Relaxed surfaces of NiO (Fm-3m)

Miller indices refer to the conventional cell with roughly a = 4.2 Å. A slab's termination, or an adsorbate's site, needn't be the most stable one. Unless it was free, the lattice is the bulk crystal's, which may come from another functional.

A (100) slab with CO added as an adsorbate (CNi16O17), relaxed in r2SCAN+U with the first 8 atoms held:
34
Lattice="-5.9198 0 0 -2.9599 -5.9105 0 0 0 20.254" pbc="T T F"
Ni -7.402 -4.441 5.774
Ni -4.442 -4.441 5.773
O -5.923 -2.963 5.752
O -2.963 -2.962 5.752
Ni -4.442 -1.486 5.774
Ni -1.481 -1.486 5.774
O -2.964 -0.007 5.751
O -0.004 -0.007 5.751
Ni -5.923 -5.906 7.821
Ni -2.963 -5.908 7.821
O -7.405 -4.427 7.832
O -4.441 -4.427 7.831
Ni -5.923 -2.953 7.821
Ni -2.963 -2.953 7.832
O -4.441 -1.476 7.832
O -1.485 -1.476 7.832
O -5.923 -5.905 9.909
O -2.963 -5.902 9.909
Ni -7.406 -4.423 9.928
Ni -4.44 -4.423 9.928
O -5.923 -2.95 9.912
Ni -4.44 -1.473 9.925
Ni -1.486 -1.473 9.925
O -2.963 -2.947 9.967
Ni -5.923 -5.897 11.959
Ni -2.962 -5.892 11.958
O -7.381 -4.435 11.992
O -4.464 -4.435 11.991
Ni -5.922 -2.936 11.956
O -4.464 -1.446 11.99
O -1.461 -1.446 11.99
Ni -2.964 -2.941 12.089
C -2.928 -2.973 14.08
O -2.873 -3.026 15.206

A (100) slab with H2O added as an adsorbate (H2Ni16O17), relaxed in r2SCAN+U with the first 8 atoms held:
35
Lattice="-5.9198 0 0 -2.9599 -5.9105 0 0 0 20.254" pbc="T T F"
Ni -7.402 -4.441 5.774
Ni -4.442 -4.441 5.773
O -5.923 -2.963 5.752
O -2.963 -2.962 5.752
Ni -4.442 -1.486 5.774
Ni -1.481 -1.486 5.774
O -2.964 -0.007 5.751
O -0.004 -0.007 5.751
Ni -5.923 -5.906 7.823
Ni -2.962 -5.908 7.823
O -7.404 -4.428 7.836
O -4.441 -4.429 7.831
Ni -5.923 -2.953 7.822
Ni -2.962 -2.952 7.828
O -4.442 -1.477 7.831
O -1.483 -1.474 7.833
O -8.874 -5.902 9.915
O -5.925 -5.904 9.912
Ni -7.405 -4.423 9.939
Ni -4.438 -4.425 9.923
O -5.928 -2.953 9.915
O -2.959 -2.95 9.945
Ni -4.439 -1.473 9.926
Ni -1.484 -1.473 9.929
Ni -5.911 -5.902 11.964
Ni -2.965 -5.895 11.966
O -4.452 -4.434 11.979
Ni -5.901 -2.933 11.958
Ni -2.982 -2.927 12.05
O -1.457 -1.455 12.001
O -4.453 -1.45 11.992
O -7.367 -4.443 12.054
H -1.975 -3.842 13.812
O -2.66 -3.233 14.165
H -2.18 -2.46 14.483

A (100) slab with H2O added as an adsorbate (H2Ni16O17), relaxed in r2SCAN+U with the first 8 atoms held:
35
Lattice="-5.9198 0 0 -2.9599 -5.9105 0 0 0 20.254" pbc="T T F"
Ni -7.402 -4.441 5.774
Ni -4.442 -4.441 5.773
O -5.923 -2.963 5.752
O -2.963 -2.962 5.752
Ni -4.442 -1.486 5.774
Ni -1.481 -1.486 5.774
O -2.964 -0.007 5.751
O -0.004 -0.007 5.751
Ni -5.923 -5.907 7.822
Ni -2.962 -5.908 7.822
O -7.403 -4.429 7.835
O -4.442 -4.428 7.83
Ni -5.923 -2.953 7.822
Ni -2.962 -2.953 7.828
O -4.443 -1.475 7.831
O -1.483 -1.474 7.834
O -5.923 -5.906 9.913
O -2.959 -5.902 9.913
Ni -7.404 -4.423 9.936
Ni -4.439 -4.425 9.924
O -5.929 -2.952 9.917
O -2.961 -2.948 9.937
Ni -4.44 -1.472 9.924
Ni -1.485 -1.473 9.931
Ni -5.916 -5.897 11.963
Ni -2.96 -5.894 11.963
O -7.375 -4.437 12.035
O -4.453 -4.432 11.983
Ni -5.898 -2.935 11.96
Ni -2.98 -2.936 12.041
O -4.454 -1.447 11.988
O -1.457 -1.449 12.018
H -1.978 -3.739 13.971
O -2.604 -3.019 14.162
H -2.053 -2.224 14.17
